Relaxed crystal structures

Na2Eu2Ti3O10 (I4/mmm), relaxed in r2SCAN:
{"group": "I4/mmm", "cell": {"a": 3.82, "c": 28.251}, "sites": [["Na", "4e", 0, 0, 0.2884], ["Eu", "4e", 0, 0, 0.4249], ["Ti", "2a", 0, 0, 0], ["Ti", "4e", 0, 0, 0.1463], ["O", "4c", 0, 0.5, 0], ["O", "4e", 0, 0, 0.0674], ["O", "4e", 0, 0, 0.208], ["O", "8g", 0, 0.5, 0.1317]]}

EuTiSbO6 (P312), relaxed in r2SCAN:
{"group": "P312", "cell": {"a": 5.194, "c": 4.974}, "sites": [["Eu", "1a", 0, 0, 0], ["Ti", "1d", "1/3", "2/3", 0.5], ["Sb", "1f", "2/3", "1/3", 0.5], ["O", "6l", 0.3654, -0.002, 0.2825]]}

EuTiTaO6 (Cm), relaxed in r2SCAN:
{"group": "Cm", "cell": {"a": 9.974, "b": 3.814, "c": 7.118, "beta": 118.5}, "sites": [["Eu", "2a", 0, 0, 0], ["Ti", "2a", 0.808, 0, 0.3632], ["Ta", "2a", 0.1646, 0, 0.6012], ["O", "2a", 0.9647, 0, 0.2993], ["O", "2a", 0.0085, 0, 0.6767], ["O", "2a", 0.6486, 0, 0.0971], ["O", "2a", 0.3354, 0, 0.874], ["O", "2a", 0.2689, 0, 0.3971], ["O", "2a", 0.6944, 0, 0.563]]}

EuTiTaO6 (P312), relaxed in r2SCAN:
{"group": "P312", "cell": {"a": 5.187, "c": 4.957}, "sites": [["Eu", "1a", 0, 0, 0], ["Ti", "1d", "1/3", "2/3", 0.5], ["Ta", "1f", "2/3", "1/3", 0.5], ["O", "6l", 0.3638, -0.003, 0.283]]}

Eu2TiO5 (P21/m), relaxed in r2SCAN:
{"group": "P2_1/m", "cell": {"a": 6.11, "b": 3.769, "c": 11.334, "beta": 120.7}, "sites": [["Eu", "2e", 0.2588, 0.25, 0.3482], ["Eu", "2e", 0.2538, 0.25, 0.0098], ["Ti", "2e", 0.3337, 0.25, 0.711], ["O", "2e", 1.0089, 0.25, 0.1095], ["O", "2e", 0.4729, 0.25, 0.5896], ["O", "2e", 0.491, 0.25, 0.903], ["O", "2e", 0.0021, 0.25, 0.6537], ["O", "2e", 0.5608, 0.25, 0.2639]]}

EuTiO3(OH) (C2/m), relaxed in r2SCAN:
{"group": "C2/m", "cell": {"a": 10.254, "b": 3.722, "c": 9.227, "beta": 105.23}, "sites": [["Eu", "4i", 0.2639, 0, 0.3191], ["Ti", "4i", 0.8857, 0, 0.0757], ["O", "4i", 0.0721, 0, 0.1287], ["O", "4i", 0.8738, 0, 0.2762], ["O", "4i", 0.3263, 0, 0.066], ["O", "4i", 0.6535, 0, 0.4106], ["H", "4i", 0.5603, 0, 0.3531]]}

EuYTiO5 (P21/m), relaxed in r2SCAN:
{"group": "P2_1/m", "cell": {"a": 6.085, "b": 3.735, "c": 11.295, "beta": 121.67}, "sites": [["Y", "2e", 0.2743, 0.25, 0.349], ["Eu", "2e", 0.2516, 0.25, 0.0078], ["Ti", "2e", 0.3208, 0.25, 0.7069], ["O", "2e", 0.0161, 0.25, 0.1134], ["O", "2e", 0.467, 0.25, 0.5873], ["O", "2e", 0.4877, 0.25, 0.9014], ["O", "2e", -0.0133, 0.25, 0.6528], ["O", "2e", 0.57, 0.25, 0.2685]]}

NaEuTi2O6 (R3), relaxed in r2SCAN:
{"group": "R3", "cell": {"a": 5.262, "c": 15.163}, "sites": [["Eu", "3a", 0, 0, 0.36], ["Na", "3a", 0, 0, 0.6339], ["Ti", "3a", 0, 0, 0.1517], ["Ti", "3a", 0, 0, 0.8509], ["O", "9b", 0.322, 0.0599, 0.2418], ["O", "9b", 0.6747, 0.9498, 0.7603]]}

NaEuTi2O6 (P1), relaxed in r2SCAN:
{"group": "P1", "cell": {"a": 5.274, "b": 5.888, "c": 9.076, "alpha": 75.13, "beta": 89.98, "gamma": 63.65}, "sites": [["Na", "1a", 0, 0, 0], ["Na", "1a", 0.4937, 0.0191, 0.4836], ["Eu", "1a", 0.4092, 0.1927, 0.1161], ["Eu", "1a", 0.9098, 0.185, 0.639], ["Ti", "1a", 0.175, 0.6666, 0.3807], ["Ti", "1a", 0.2095, 0.5644, 0.7293], ["Ti", "1a", 0.666, 0.6559, 0.8835], ["Ti", "1a", 0.7293, 0.564, 0.2353], ["O", "1a", 0.0909, 0.3809, 0.8958], ["O", "1a", 0.1302, 0.3991, 0.2821], ["O", "1a", 0.1862, 0.835, 0.5294], ["O", "1a", 0.187, 0.3928, 0.5848], ["O", "1a", 0.2683, 0.8247, 0.8244], ["O", "1a", 0.303, 0.8379, 0.2185], ["O", "1a", 0.6031, 0.3786, 0.7986], ["O", "1a", 0.6188, 0.3975, 0.4092], ["O", "1a", 0.6868, 0.8318, 0.0233], ["O", "1a", 0.6978, 0.3875, 0.0951], ["O", "1a", 0.7832, 0.8314, 0.7158], ["O", "1a", 0.7843, 0.8432, 0.3118]]}

LiEuTi2O6 (R3), relaxed in r2SCAN:
{"group": "R3", "cell": {"a": 5.132, "c": 15.975}, "sites": [["Eu", "3a", 0, 0, 0.36], ["Li", "3a", 0, 0, 0.567], ["Ti", "3a", 0, 0, 0.1636], ["Ti", "3a", 0, 0, 0.8604], ["O", "9b", 0.3242, 0.0347, 0.2501], ["O", "9b", 0.6729, 0.9795, 0.7806]]}
